Relaxed surfaces of TlDyTe2 (R-3m)

Miller indices refer to the conventional cell with roughly a = 4.4 Å, c = 24.4 Å. A slab's termination, or an adsorbate's site, needn't be the most stable one. Unless it was free, the lattice is the bulk crystal's, which may come from another functional.

A (0001) slab (4 Dy, 8 Te and 4 Tl atoms), relaxed in r2SCAN+rVV10:
16
Lattice="4.3986 0 0 0 7.6185 0 0 0 31.5213" pbc="T T F"
Tl 0 0.053 8.052
Te 0 2.573 9.964
Te 2.199 6.322 9.963
Dy 2.199 1.288 11.673
Dy 0 5.059 11.747
Te 0 7.617 13.437
Te 2.199 3.809 13.469
Tl 2.199 6.374 15.712
Tl 0 2.514 15.809
Te 2.199 1.271 18.084
Te 0 5.08 18.053
Dy 2.199 3.829 19.774
Dy 0 7.6 19.848
Te 0 2.566 21.558
Te 2.199 6.316 21.557
Tl 2.199 1.217 23.469

A (0001) slab (2 Dy, 4 Te and 2 Tl atoms), relaxed in r2SCAN+rVV10 with the first 3 atoms held:
8
Lattice="4.3986 0 0 -2.1993 3.8093 0 0 0 29.2172" pbc="T T F"
Tl 0 0 13.457
Te 0 2.54 15.761
Dy 2.199 1.27 17.502
Te 0 0 7.981
Dy 0 2.54 9.56
Te 2.199 1.27 11.453
Te 0 0 19.356
Tl 0 2.54 21.429

A (10-17) slab (12 Dy, 24 Te and 12 Tl atoms), relaxed in r2SCAN+rVV10:
48
Lattice="8.7971 0 0 -2.1993 12.0191 0 0 0 30.7251" pbc="T T F"
Tl 6.595 11.647 7.889
Te 0.004 9.413 8.522
Te 4.397 9.408 8.521
Dy 2.196 7.386 9.232
Dy 6.603 7.409 9.249
Te 0.005 5.311 9.315
Te 4.395 5.317 9.323
Tl 2.226 2.91 10.222
Tl 6.571 2.9 10.257
Te 0 0.349 11.071
Te 4.399 0.343 11.053
Dy 0.017 10.295 11.492
Dy 4.382 10.292 11.488
Te 2.199 8.159 12.054
Te 6.599 8.181 12.069
Tl -0.008 5.633 12.688
Tl 4.407 5.639 12.699
Te 2.194 3.145 13.621
Te 6.603 3.145 13.637
Dy 4.403 1.021 14.047
Dy -0.004 1.025 14.101
Te -0.001 10.944 14.499
Te 4.4 10.94 14.498
Tl 2.195 8.445 15.361
Tl 6.602 8.456 15.364
Te 0.001 5.958 16.226
Te 4.397 5.962 16.227
Dy 2.203 3.858 16.624
Dy 6.594 3.862 16.678
Te 0.005 1.738 17.104
Te 4.393 1.738 17.088
Tl 0.008 11.269 18.038
Tl 4.39 11.263 18.026
Te 2.198 8.721 18.656
Te 6.598 8.743 18.672
Dy -0.017 6.607 19.233
Dy 4.415 6.609 19.237
Te 2.199 4.534 19.654
Te 6.597 4.54 19.672
Tl -0.027 1.973 20.503
Tl 4.426 1.983 20.468
Te -0.005 11.591 21.41
Te 4.402 11.584 21.402
Dy 2.194 9.493 21.476
Dy 6.601 9.516 21.493
Te -0.004 7.489 22.203
Te 4.4 7.494 22.205
Tl 2.202 5.255 22.836

A (10-14) slab (5 Dy, 10 Te and 5 Tl atoms), relaxed in r2SCAN+rVV10:
20
Lattice="4.3986 0 0 0 9.5527 0 0 0 28.5442" pbc="T T F"
Te 0 6.11 7.642
Tl 2.199 3.456 7.79
Te 0 0.741 7.909
Dy 2.199 8.15 8.078
Tl 0 5.594 10.938
Dy 0 0.819 10.997
Te 2.199 8.185 11.007
Te 2.199 2.95 11.151
Te 0 0.619 14.069
Dy 2.199 2.751 14.272
Tl 2.199 7.527 14.272
Te 0 4.883 14.476
Te 2.199 2.552 17.393
Dy 0 4.683 17.547
Te 2.199 6.87 17.537
Tl 0 9.461 17.606
Dy 2.199 6.905 20.466
Te 0 4.762 20.635
Tl 2.199 2.046 20.755
Te 0 8.945 20.902
